Relaxed structures from a DFT study of the fcc Rh(111) / 4 atomic planes of bcc Mo(110) / fcc Rh(111) junction

They can include metastable forms and reference structures, such as a clean host or a free molecule. Learned potentials proposed many of the starting structures, and made any amorphous part.

The stack (Mo20Rh60), relaxed in r2SCAN under constraints:
80
Lattice="5.3249 0 0 1.3708 6.894 0 0 0 42" pbc="T T F"
Rh 2.656 1.523 6.5
Rh 5.319 1.523 6.5
Rh 1.338 3.821 6.5
Rh 4.001 3.821 6.5
Rh 2.683 6.119 6.5
Rh 5.345 6.119 6.5
Rh 1.324 0.759 8.708
Rh 3.986 0.759 8.708
Rh 2.668 3.057 8.708
Rh 5.33 3.057 8.708
Rh 1.35 5.355 8.708
Rh 4.012 5.355 8.708
Rh 1.339 2.297 10.888
Rh 4.001 2.296 10.885
Rh 2.672 4.593 10.894
Rh 5.336 4.594 10.89
Rh 4.022 6.89 10.888
Rh 6.685 6.889 10.891
Rh 2.687 1.534 13.085
Rh 5.338 1.522 13.09
Rh 1.323 3.837 13.118
Rh 3.985 3.839 13.094
Rh 2.683 6.122 13.115
Rh 5.355 6.127 13.097
Rh 1.394 0.784 15.262
Rh 5.273 3.034 15.26
Rh 4.006 5.348 15.346
Rh 4.035 0.749 15.416
Rh 2.642 3.091 15.421
Rh 1.354 5.355 15.508
Mo 0.825 0.526 17.603
Mo 3.317 1.923 17.603
Mo 5.799 3.34 17.606
Mo 2.822 4.702 17.624
Mo 5.179 6.048 17.615
Mo 4.761 1.249 19.774
Mo 1.86 2.616 19.777
Mo 4.27 3.993 19.784
Mo 1.339 5.377 19.796
Mo 3.732 6.756 19.784
Mo 0.909 0.555 21.947
Mo 3.302 1.934 21.958
Mo 5.712 3.312 21.963
Mo 2.81 4.678 21.969
Mo 5.21 6.065 21.956
Mo 4.753 1.226 24.126
Mo 1.767 2.595 24.141
Mo 4.259 3.992 24.139
Mo 1.416 5.406 24.135
Mo 3.766 6.773 24.117
Rh 0.945 0.551 26.233
Rh 4.998 2.836 26.325
Rh 3.606 5.178 26.322
Rh 3.594 0.54 26.394
Rh 2.357 2.873 26.478
Rh 6.237 5.124 26.485
Rh 2.274 1.318 28.626
Rh 4.946 1.321 28.643
Rh 2.286 5.926 28.624
Rh 4.947 5.927 28.648
Rh 0.976 3.611 28.652
Rh 3.65 3.622 28.658
Rh 0.95 2.083 30.85
Rh 3.634 6.681 30.847
Rh 3.612 2.085 30.854
Rh 2.3 4.385 30.854
Rh 4.963 4.384 30.857
Rh 6.298 6.682 30.852
Rh 0.941 0.549 33.034
Rh 3.603 0.549 33.034
Rh 2.285 2.847 33.034
Rh 4.948 2.847 33.034
Rh 3.63 5.145 33.034
Rh 6.292 5.145 33.034
Rh 2.274 1.314 35.241
Rh 4.936 1.314 35.241
Rh 0.956 3.612 35.241
Rh 3.618 3.612 35.241
Rh 2.3 5.909 35.241
Rh 4.962 5.909 35.241

The stack (Mo20Rh60), relaxed in r2SCAN under constraints:
80
Lattice="5.3249 0 0 1.3708 6.894 0 0 0 42" pbc="T T F"
Rh 2.656 1.523 6.5
Rh 5.319 1.523 6.5
Rh 1.338 3.821 6.5
Rh 4.001 3.821 6.5
Rh 2.683 6.119 6.5
Rh 5.345 6.119 6.5
Rh 1.324 0.759 8.708
Rh 3.986 0.759 8.708
Rh 2.668 3.057 8.708
Rh 5.33 3.057 8.708
Rh 1.35 5.355 8.708
Rh 4.012 5.355 8.708
Rh 1.338 2.297 10.888
Rh 4.001 2.296 10.885
Rh 2.672 4.593 10.894
Rh 5.336 4.594 10.89
Rh 4.022 6.89 10.887
Rh 6.685 6.889 10.891
Rh 2.687 1.533 13.085
Rh 5.336 1.523 13.091
Rh 1.322 3.837 13.119
Rh 3.984 3.84 13.094
Rh 2.683 6.123 13.114
Rh 5.356 6.126 13.096
Rh 1.39 0.786 15.258
Rh 5.27 3.035 15.263
Rh 4.008 5.35 15.346
Rh 4.035 0.745 15.414
Rh 2.642 3.086 15.423
Rh 1.36 5.353 15.508
Mo 0.852 0.5 17.605
Mo 3.337 1.906 17.603
Mo 5.825 3.313 17.605
Mo 2.842 4.683 17.624
Mo 5.2 6.028 17.615
Mo 4.784 1.227 19.773
Mo 1.882 2.593 19.779
Mo 4.294 3.971 19.783
Mo 1.36 5.354 19.795
Mo 3.755 6.734 19.785
Mo 0.929 0.531 21.947
Mo 3.324 1.913 21.959
Mo 5.734 3.288 21.964
Mo 2.832 4.655 21.969
Mo 5.233 6.044 21.956
Mo 4.77 1.204 24.127
Mo 1.791 2.566 24.141
Mo 4.284 3.976 24.138
Mo 1.44 5.38 24.135
Mo 3.783 6.752 24.117
Rh 0.923 0.518 26.234
Rh 4.966 2.805 26.33
Rh 3.572 5.146 26.314
Rh 3.571 0.516 26.396
Rh 2.322 2.844 26.488
Rh 6.202 5.093 26.476
Rh 2.244 1.287 28.629
Rh 4.917 1.291 28.647
Rh 2.254 5.895 28.621
Rh 4.916 5.898 28.646
Rh 0.944 3.583 28.652
Rh 3.619 3.592 28.658
Rh 3.604 6.651 30.847
Rh 0.921 2.054 30.851
Rh 3.583 2.055 30.855
Rh 2.27 4.356 30.854
Rh 4.932 4.355 30.857
Rh 6.268 6.652 30.852
Rh 0.911 0.52 33.034
Rh 3.574 0.52 33.034
Rh 2.256 2.818 33.034
Rh 4.918 2.818 33.034
Rh 3.6 5.116 33.034
Rh 6.263 5.116 33.034
Rh 2.244 1.284 35.242
Rh 4.906 1.284 35.242
Rh 0.926 3.582 35.242
Rh 3.588 3.582 35.242
Rh 2.27 5.88 35.242
Rh 4.933 5.88 35.242

The stack (Mo20Rh60), relaxed in r2SCAN under constraints:
80
Lattice="5.3249 0 0 1.3708 6.894 0 0 0 42" pbc="T T F"
Rh 2.656 1.523 6.5
Rh 5.319 1.523 6.5
Rh 1.338 3.821 6.5
Rh 4.001 3.821 6.5
Rh 2.683 6.119 6.5
Rh 5.345 6.119 6.5
Rh 1.324 0.759 8.708
Rh 3.986 0.759 8.708
Rh 2.668 3.057 8.708
Rh 5.33 3.057 8.708
Rh 1.35 5.355 8.708
Rh 4.012 5.355 8.708
Rh 1.332 2.295 10.888
Rh 3.996 2.293 10.892
Rh 2.683 4.594 10.885
Rh 5.345 4.595 10.888
Rh 4.018 6.892 10.89
Rh 6.679 6.891 10.894
Rh 2.666 1.531 13.098
Rh 5.319 1.527 13.116
Rh 1.37 3.832 13.084
Rh 4.02 3.821 13.089
Rh 2.667 6.137 13.094
Rh 5.33 6.136 13.118
Rh 1.316 0.751 15.349
Rh 5.402 3.084 15.263
Rh 3.956 5.333 15.256
Rh 2.719 3.045 15.415
Rh 1.325 5.389 15.42
Rh 3.991 0.76 15.512
Mo 0.127 0.095 17.626
Mo 2.483 1.443 17.618
Mo 4.823 2.813 17.602
Mo 1.992 4.211 17.601
Mo 4.474 5.622 17.606
Mo 3.971 0.764 19.791
Mo 1.028 2.155 19.784
Mo 3.437 3.53 19.779
Mo 5.86 4.898 19.773
Mo 2.948 6.275 19.789
Mo 0.118 0.068 21.96
Mo 2.499 1.458 21.95
Mo 4.894 2.841 21.952
Mo 1.98 4.22 21.97
Mo 4.404 5.588 21.961
Mo 3.99 0.787 24.124
Mo 1.022 2.134 24.117
Mo 3.372 3.497 24.133
Mo 5.84 4.909 24.14
Mo 3.024 6.305 24.142
Rh 2.508 1.513 26.231
Rh 1.222 3.775 26.317
Rh 5.152 6.116 26.33
Rh 5.177 1.519 26.394
Rh 3.914 3.838 26.479
Rh 2.465 6.088 26.484
Rh 1.178 0.749 28.628
Rh 3.831 0.742 28.645
Rh 2.54 3.031 28.622
Rh 5.201 3.031 28.645
Rh 1.174 5.335 28.656
Rh 3.848 5.347 28.652
Rh 1.19 2.278 30.846
Rh 3.851 2.276 30.851
Rh 2.524 4.573 30.853
Rh 5.186 4.574 30.856
Rh 3.872 6.875 30.85
Rh 6.536 6.873 30.854
Rh 2.512 1.515 33.033
Rh 5.175 1.515 33.033
Rh 1.194 3.813 33.033
Rh 3.857 3.813 33.033
Rh 2.539 6.111 33.033
Rh 5.201 6.111 33.033
Rh 1.18 0.751 35.241
Rh 3.842 0.751 35.241
Rh 2.524 3.049 35.241
Rh 5.187 3.049 35.241
Rh 1.206 5.347 35.241
Rh 3.868 5.347 35.241

The stack (Mo20Rh60), relaxed in r2SCAN under constraints:
80
Lattice="5.3249 0 0 1.3708 6.894 0 0 0 42" pbc="T T F"
Rh 2.656 1.523 6.5
Rh 5.319 1.523 6.5
Rh 1.338 3.821 6.5
Rh 4.001 3.821 6.5
Rh 2.683 6.119 6.5
Rh 5.345 6.119 6.5
Rh 1.324 0.759 8.708
Rh 3.986 0.759 8.708
Rh 2.668 3.057 8.708
Rh 5.33 3.057 8.708
Rh 1.35 5.355 8.708
Rh 4.012 5.355 8.708
Rh 1.34 2.291 10.895
Rh 4 2.294 10.885
Rh 2.676 4.59 10.879
Rh 5.339 4.594 10.884
Rh 4.023 6.889 10.896
Rh 6.687 6.89 10.885
Rh 2.688 1.521 13.12
Rh 5.359 1.518 13.092
Rh 1.314 3.824 13.081
Rh 3.996 3.841 13.084
Rh 2.689 6.135 13.113
Rh 5.345 6.129 13.097
Rh 4.059 2.326 15.259
Rh 2.617 4.579 15.26
Rh 5.322 0.015 15.361
Rh 1.366 2.281 15.442
Rh 5.295 4.619 15.431
Rh 2.644 0.01 15.524
Mo 1.173 0.693 17.631
Mo 3.518 2.06 17.598
Mo 6.002 3.468 17.609
Mo 3.167 4.873 17.6
Mo 5.512 6.24 17.618
Mo 2.659 0.02 19.794
Mo 5.05 1.402 19.792
Mo 2.136 2.78 19.778
Mo 4.548 4.156 19.777
Mo 1.634 5.533 19.791
Mo 1.202 0.708 21.973
Mo 3.612 2.087 21.958
Mo 6.006 3.47 21.955
Mo 3.074 4.85 21.96
Mo 5.485 6.225 21.971
Mo 2.664 0.016 24.142
Mo 5.143 1.432 24.14
Mo 2.166 2.796 24.121
Mo 4.524 4.14 24.13
Mo 1.537 5.516 24.146
Rh 0.699 3.443 26.235
Rh 1.986 1.178 26.323
Rh 4.751 5.731 26.33
Rh 3.351 3.435 26.4
Rh 4.619 1.12 26.487
Rh 2.111 5.764 26.486
Rh 0.669 1.925 28.627
Rh 2.028 4.209 28.631
Rh 4.7 4.215 28.648
Rh 3.331 1.926 28.651
Rh 3.404 6.516 28.661
Rh 6.055 6.504 28.656
Rh 0.684 0.384 30.857
Rh 3.347 0.384 30.86
Rh 2.018 2.68 30.851
Rh 4.682 2.681 30.855
Rh 3.367 4.978 30.857
Rh 6.03 4.976 30.854
Rh 2.014 1.145 33.037
Rh 4.676 1.145 33.037
Rh 0.696 3.443 33.037
Rh 3.358 3.443 33.037
Rh 2.04 5.741 33.037
Rh 4.703 5.741 33.037
Rh 0.684 1.909 35.245
Rh 3.347 1.909 35.245
Rh 2.029 4.207 35.245
Rh 4.691 4.207 35.245
Rh 3.373 6.505 35.245
Rh 6.035 6.505 35.245

The stack (Mo20Rh60), relaxed in r2SCAN under constraints:
80
Lattice="5.3249 0 0 1.3708 6.894 0 0 0 42" pbc="T T F"
Rh 2.656 1.523 6.5
Rh 5.319 1.523 6.5
Rh 1.338 3.821 6.5
Rh 4.001 3.821 6.5
Rh 2.683 6.119 6.5
Rh 5.345 6.119 6.5
Rh 1.324 0.759 8.708
Rh 3.986 0.759 8.708
Rh 2.668 3.057 8.708
Rh 5.33 3.057 8.708
Rh 1.35 5.355 8.708
Rh 4.012 5.355 8.708
Rh 1.334 2.293 10.896
Rh 3.998 2.294 10.884
Rh 2.682 4.592 10.886
Rh 5.347 4.589 10.896
Rh 4.021 6.892 10.885
Rh 6.683 6.888 10.88
Rh 2.654 1.533 13.095
Rh 5.324 1.54 13.112
Rh 1.371 3.819 13.123
Rh 4.041 3.816 13.095
Rh 2.679 6.137 13.085
Rh 5.322 6.122 13.083
Rh 2.742 4.626 15.268
Rh 6.624 6.877 15.256
Rh 2.607 0.021 15.427
Rh 3.998 2.31 15.361
Rh 5.374 4.579 15.446
Rh 1.321 2.309 15.524
Mo 0.446 0.261 17.603
Mo 2.794 1.628 17.618
Mo 5.151 2.974 17.633
Mo 2.169 4.343 17.601
Mo 4.65 5.748 17.61
Mo 4.236 0.919 19.792
Mo 1.309 2.3 19.796
Mo 3.7 3.682 19.793
Mo 6.111 5.06 19.78
Mo 3.199 6.436 19.778
Mo 0.351 0.235 21.96
Mo 2.763 1.612 21.972
Mo 5.175 2.988 21.975
Mo 2.259 4.366 21.959
Mo 4.656 5.747 21.956
Mo 1.307 2.301 24.143
Mo 3.792 3.706 24.147
Mo 6.138 5.072 24.133
Mo 3.171 6.419 24.119
Mo 4.144 0.896 24.153
Rh 4.636 5.723 26.228
Rh 1.988 1.101 26.311
Rh 5.917 3.439 26.321
Rh 1.991 5.728 26.389
Rh 4.682 1.143 26.491
Rh 3.239 3.395 26.487
Rh 3.311 0.338 28.631
Rh 3.312 4.951 28.637
Rh 0.658 0.335 28.659
Rh 1.937 2.642 28.669
Rh 4.619 2.658 28.666
Rh 5.968 4.946 28.654
Rh 1.963 1.108 30.856
Rh 4.623 1.111 30.866
Rh 3.298 3.407 30.872
Rh 5.962 3.411 30.866
Rh 1.985 5.707 30.866
Rh 4.646 5.706 30.855
Rh 0.629 1.875 33.043
Rh 3.291 1.875 33.043
Rh 1.973 4.173 33.043
Rh 4.635 4.173 33.043
Rh 3.317 6.471 33.043
Rh 5.98 6.471 33.043
Rh 0.617 0.341 35.251
Rh 3.279 0.341 35.251
Rh 1.961 2.639 35.251
Rh 4.624 2.639 35.251
Rh 3.306 4.937 35.251
Rh 5.968 4.937 35.251

The stack (Mo20Rh59), relaxed in r2SCAN under constraints:
79
Lattice="5.3249 0 0 1.3708 6.894 0 0 0 42" pbc="T T F"
Rh 2.656 1.523 6.5
Rh 5.319 1.523 6.5
Rh 1.338 3.821 6.5
Rh 4.001 3.821 6.5
Rh 2.683 6.119 6.5
Rh 5.345 6.119 6.5
Rh 1.324 0.759 8.708
Rh 3.986 0.759 8.708
Rh 2.668 3.057 8.708
Rh 5.33 3.057 8.708
Rh 1.35 5.355 8.708
Rh 4.012 5.355 8.708
Rh 1.339 2.296 10.887
Rh 4.002 2.296 10.885
Rh 2.674 4.593 10.894
Rh 5.337 4.595 10.89
Rh 4.021 6.89 10.889
Rh 6.684 6.888 10.893
Rh 2.688 1.535 13.085
Rh 5.341 1.52 13.089
Rh 1.325 3.839 13.114
Rh 3.987 3.838 13.093
Rh 2.682 6.124 13.12
Rh 5.353 6.129 13.102
Rh 5.283 3.036 15.247
Rh 1.4 0.785 15.277
Rh 4.037 0.754 15.422
Rh 2.649 3.097 15.407
Rh 3.996 5.342 15.35
Rh 1.343 5.361 15.508
Mo 0.744 0.531 17.605
Mo 3.232 1.908 17.602
Mo 5.708 3.338 17.608
Mo 2.748 4.691 17.626
Mo 5.107 6.044 17.618
Mo 4.685 1.242 19.775
Mo 1.783 2.611 19.774
Mo 4.19 3.987 19.785
Mo 1.257 5.378 19.791
Mo 3.645 6.756 19.785
Mo 0.838 0.565 21.97
Mo 3.229 1.929 21.968
Mo 5.648 3.306 21.959
Mo 2.728 4.688 21.962
Mo 5.121 6.079 21.96
Mo 4.667 1.266 24.149
Mo 4.204 4.007 24.125
Mo 1.267 5.414 24.102
Mo 1.778 2.642 24.155
Mo 3.675 6.736 24.173
Rh 0.612 0.236 26.126
Rh 2.552 4.361 26.055
Rh 2.969 1.498 26.158
Rh 5.435 2.881 26.163
Rh 5.058 5.571 26.189
Rh 1.197 1.877 28.43
Rh 3.838 6.508 28.368
Rh 3.877 1.903 28.504
Rh 2.505 4.172 28.525
Rh 5.161 4.197 28.47
Rh 6.495 6.445 28.47
Rh 1.151 0.353 30.661
Rh 3.815 0.351 30.654
Rh 2.509 2.643 30.677
Rh 5.178 2.651 30.676
Rh 1.181 4.947 30.685
Rh 3.84 4.956 30.661
Rh 2.493 1.113 32.851
Rh 5.155 1.113 32.851
Rh 1.175 3.411 32.851
Rh 3.837 3.411 32.851
Rh 2.519 5.709 32.851
Rh 5.182 5.709 32.851
Rh 1.163 1.877 35.058
Rh 3.826 1.877 35.058
Rh 2.508 4.175 35.058
Rh 5.17 4.175 35.058
Rh 3.852 6.473 35.058
Rh 6.514 6.473 35.058

One of the parted halves (Mo20Rh30), relaxed in r2SCAN with the first 12 atoms held:
50
Lattice="5.3249 0 0 1.3708 6.894 0 0 0 42" pbc="T T F"
Rh 2.656 1.523 6.5
Rh 5.319 1.523 6.5
Rh 1.338 3.821 6.5
Rh 4.001 3.821 6.5
Rh 2.683 6.119 6.5
Rh 5.345 6.119 6.5
Rh 1.324 0.759 8.708
Rh 3.986 0.759 8.708
Rh 2.668 3.057 8.708
Rh 5.33 3.057 8.708
Rh 1.35 5.355 8.708
Rh 4.012 5.355 8.708
Rh 1.338 2.297 10.887
Rh 4 2.296 10.884
Rh 2.671 4.593 10.894
Rh 5.336 4.593 10.89
Rh 4.021 6.89 10.887
Rh 6.684 6.889 10.89
Rh 2.69 1.533 13.084
Rh 5.339 1.522 13.089
Rh 1.324 3.837 13.119
Rh 3.985 3.838 13.094
Rh 2.684 6.123 13.115
Rh 5.357 6.125 13.097
Rh 1.394 0.785 15.258
Rh 5.271 3.033 15.258
Rh 4.005 5.348 15.345
Rh 4.037 0.746 15.415
Rh 2.64 3.09 15.425
Rh 1.355 5.354 15.521
Mo 0.826 0.508 17.596
Mo 3.327 1.912 17.6
Mo 5.816 3.326 17.601
Mo 2.837 4.686 17.624
Mo 5.18 6.04 17.614
Mo 4.775 1.231 19.778
Mo 1.872 2.6 19.777
Mo 4.281 3.979 19.789
Mo 1.346 5.364 19.794
Mo 3.737 6.747 19.789
Mo 0.918 0.538 21.985
Mo 3.324 1.916 21.989
Mo 5.73 3.294 21.984
Mo 2.81 4.669 21.989
Mo 5.207 6.056 21.989
Mo 4.784 1.233 24.055
Mo 1.863 2.599 24.056
Mo 4.267 3.984 24.055
Mo 1.347 5.363 24.054
Mo 3.75 6.741 24.055

One of the parted halves (Rh30), relaxed in r2SCAN with the first 12 atoms held:
30
Lattice="5.3249 0 0 1.3708 6.894 0 0 0 42" pbc="T T F"
Rh 0.941 0.549 33.034
Rh 3.603 0.549 33.034
Rh 2.285 2.847 33.034
Rh 4.948 2.847 33.034
Rh 3.63 5.145 33.034
Rh 6.292 5.145 33.034
Rh 2.274 1.314 35.241
Rh 4.936 1.314 35.241
Rh 0.956 3.612 35.241
Rh 3.618 3.612 35.241
Rh 2.3 5.909 35.241
Rh 4.962 5.909 35.241
Rh 0.951 0.554 26.462
Rh 3.613 0.554 26.462
Rh 2.296 2.852 26.462
Rh 4.958 2.851 26.463
Rh 3.641 5.149 26.462
Rh 6.302 5.149 26.462
Rh 2.282 1.319 28.631
Rh 4.945 1.319 28.63
Rh 0.963 3.617 28.629
Rh 3.626 3.617 28.631
Rh 2.308 5.915 28.631
Rh 4.97 5.915 28.63
Rh 0.953 2.083 30.834
Rh 3.616 2.083 30.835
Rh 2.296 4.381 30.834
Rh 4.959 4.381 30.834
Rh 3.641 6.679 30.834
Rh 6.304 6.679 30.834
